Relaxed structures from a DFT study of Co substituting for Cu at the (112)[1-10] symmetric tilt grain boundary in θ-CuAl2

They can include metastable forms and reference structures, such as a clean host or a free molecule. Learned potentials proposed many of the starting structures, and made any amorphous part.

A bicrystal and its third vector (Al92CoCu45), relaxed in r2SCAN:
138
Lattice="8.4873 4.8752 -0.0043 0 9.7504 -0.0011 -0.0107 -0.0027 24.1183" pbc="T T T"
Cu 2.206 10.498 0.026
Al 5.261 6.225 0.244
Cu 5.408 8.666 0.21
Al 5.379 11.354 0.303
Al 1.021 3.477 0.861
Al 1.046 8.434 1.052
Cu 7.335 7.252 1.55
Cu 3.239 2.315 1.65
Cu 3.241 7.188 1.646
Cu 7.442 12.098 1.564
Al 6.688 4.683 1.796
Al 3.841 9.62 1.83
Al 3.94 4.655 1.852
Al 6.829 9.661 1.852
Al 1.088 1.119 2.409
Al 1.132 5.898 2.4
Al 5.323 7.297 3.094
Al 5.347 12.132 3.078
Cu 7.455 6.049 3.745
Al 2.426 3.54 3.83
Cu 3.231 6.006 3.821
Al 2.443 8.411 3.83
Al 8.255 8.437 3.794
Cu 3.222 10.899 3.834
Cu 7.494 10.936 3.8
Al 8.26 13.337 3.771
Al 5.353 4.739 4.466
Al 5.352 9.623 4.471
Al 1.099 1.23 5.228
Al 1.119 6.107 5.236
Cu 7.476 4.853 5.847
Al 3.997 2.383 5.907
Cu 3.226 4.814 5.917
Al 3.991 7.254 5.906
Al 6.708 7.288 5.864
Cu 3.23 9.697 5.907
Cu 7.473 9.73 5.871
Al 6.708 12.173 5.871
Al 1.102 3.58 6.54
Al 1.104 8.449 6.526
Al 5.356 4.91 7.285
Al 5.351 9.791 7.303
Al 8.265 6.142 7.923
Cu 7.48 8.531 7.946
Al 8.282 11.03 7.934
Cu 3.227 3.631 8.015
Al 2.456 6.069 8.013
Cu 3.227 8.49 7.994
Al 2.446 10.956 7.979
Cu 7.482 13.411 7.953
Al 5.349 7.25 8.619
Al 5.354 12.141 8.628
Al 1.109 8.699 9.319
Al 1.083 3.678 9.361
Al 6.73 4.976 9.866
Al 6.78 9.89 9.861
Al 3.947 9.703 10.021
Cu 3.191 2.354 10.114
Cu 3.205 7.269 10.13
Al 3.84 4.775 10.16
Cu 7.401 7.38 10.152
Cu 7.41 12.287 10.212
Al 1.042 6.142 10.795
Al 1.137 1.456 11.217
Al 5.347 6.64 11.401
Al 5.225 11.617 11.385
Al 0.235 8.762 11.834
Al 8.479 8.73 11.903
Cu 5.947 9.108 11.973
Cu 6.309 4.137 12.113
Cu 3.081 6 12.323
Al 3.191 8.433 12.303
Al 3.007 3.213 12.399
Al 7.436 11.142 12.911
Al 7.463 6.199 13.168
Co 0.989 2.55 13.63
Cu 1.129 7.363 13.604
Cu 5.214 7.434 13.702
Cu 5.236 12.307 13.715
Al 1.791 10.033 13.835
Al 1.598 4.92 13.88
Al 4.638 4.985 13.873
Al 4.545 9.968 13.911
Al 7.383 8.677 14.447
Al 7.378 13.485 14.468
Al 3.056 2.493 15.082
Al 3.142 7.323 15.125
Al 0.227 1.327 15.765
Al 0.23 6.203 15.845
Cu 1.022 8.586 15.779
Cu 0.979 3.713 15.88
Cu 5.217 3.713 15.889
Al 6.02 6.201 15.884
Cu 5.259 8.612 15.867
Al 6.053 11.083 15.885
Al 3.119 5.015 16.535
Al 3.122 9.889 16.499
Al 7.345 8.538 17.298
Al 7.372 13.397 17.267
Al 1.756 2.461 17.933
Cu 0.994 4.908 17.93
Al 1.758 7.352 17.907
Al 4.474 7.366 17.944
Cu 0.987 9.79 17.872
Cu 5.242 4.923 17.959
Cu 5.233 9.813 17.959
Al 4.469 12.242 17.956
Al 7.365 6.17 18.566
Al 7.361 11.055 18.587
Al 3.104 9.715 19.323
Al 3.118 4.848 19.354
Cu 0.981 1.219 19.993
Al 0.184 3.604 19.984
Al 6.024 3.669 20.035
Cu 0.987 6.112 19.999
Cu 5.239 6.137 20.039
Al 0.199 8.494 19.969
Al 6.01 8.555 20.043
Cu 5.237 10.998 20.057
Al 3.104 2.487 20.669
Al 3.113 7.383 20.67
Al 7.364 5.931 21.363
Al 7.378 10.929 21.388
Al 1.704 4.746 21.897
Al 1.735 9.651 21.904
Al 4.532 4.928 22.074
Cu 1.058 7.249 22.231
Cu 5.263 7.354 22.172
Al 4.594 9.838 22.157
Cu 5.257 12.265 22.168
Cu 1.056 2.34 22.268
Al 7.421 8.479 22.781
Al 7.334 13.236 23.082
Al 3.219 3.045 23.439
Al 3.127 7.982 23.444
Al 8.238 5.858 23.897
Al 8.445 10.73 23.923
Cu 2.48 5.523 24.043
